Relaxed point defects in Ba2TiO4 (I4/mmm)

Each is one defect in a periodic cell, named by the atoms that it adds and removes. Nearby atoms may have rearranged, and its site needn't be the most stable one. Unless it was free, the lattice is the bulk crystal's, which may come from another functional.

Ti in place of one Ba atom (Ba17O36Ti10, charge +2), loosely relaxed in r2SCAN:
63
Lattice="-6.0082 -6.0082 -6.675 -6.0082 6.0082 -6.675 6.0082 -6.0082 -6.675" pbc="T T T"
O -5.979 -5.968 -18.216
O -3.925 -3.924 -15.354
Ba -2.054 -6.045 -15.341
Ba -6.034 -2.055 -15.348
Ba -2.016 -2.024 -15.254
O -4.245 -6.06 -13.586
O -6.057 -4.275 -13.601
Ti -4.052 -4.051 -13.461
Ti -0.03 -8.05 -13.37
O -2.033 -4.094 -13.366
Ti -0.058 -4.081 -13.374
O -4.084 -2.033 -13.371
Ti -4.039 -0.063 -13.372
Ti -8.01 -0.045 -13.373
O -2.005 -7.983 -13.328
O -7.992 -2.001 -13.333
O -4.075 -4.062 -11.451
O -4.05 -7.958 -11.419
O 0.066 -7.999 -11.416
Ba -2.023 -6.021 -11.408
O -7.944 -4.029 -11.42
O -0.034 -4.005 -11.376
Ba -6.013 -2.015 -11.4
Ba -1.967 -1.975 -11.443
O -4.018 -0.04 -11.375
O -8.021 0.053 -11.416
Ba -5.959 -5.963 -11.27
O -0.982 -0.952 -9.099
O -5.985 -5.965 -8.7
O -1.986 -5.976 -8.66
O 1.956 -5.984 -8.653
O -5.975 -1.972 -8.659
O -5.979 1.974 -8.651
Ba -4.064 -4.07 -8.607
Ba 0.033 -3.966 -8.625
Ba 4.004 -4.046 -8.629
O 2.063 -2.125 -8.625
Ba -3.954 0.025 -8.624
O -2.123 2.08 -8.624
Ba -4.04 3.999 -8.64
Ti -0.226 -0.22 -7.693
O -3.905 -1.968 -6.763
O -3.985 -6.008 -6.731
O -0.017 -5.998 -6.683
O 3.972 -6.033 -6.71
O -6.013 -3.954 -6.721
O -1.983 -3.91 -6.745
Ti 2.084 -2.093 -6.693
O -0.091 -1.886 -6.724
O -1.889 -0.083 -6.706
O -6.009 0.008 -6.683
Ti -2.088 2.084 -6.694
O -6.032 3.997 -6.709
Ti -6.013 5.945 -6.702
O 1.981 -4 -6.632
O -3.992 1.959 -6.632
Ti -2.082 -2.088 -6.357
Ba -4.115 -4.126 -4.668
Ba 0.057 -4.089 -4.703
Ba 4.055 -4.126 -4.669
Ba -4.079 0.054 -4.703
Ba -4.11 4.04 -4.664
O -2.047 -2.048 -4.578
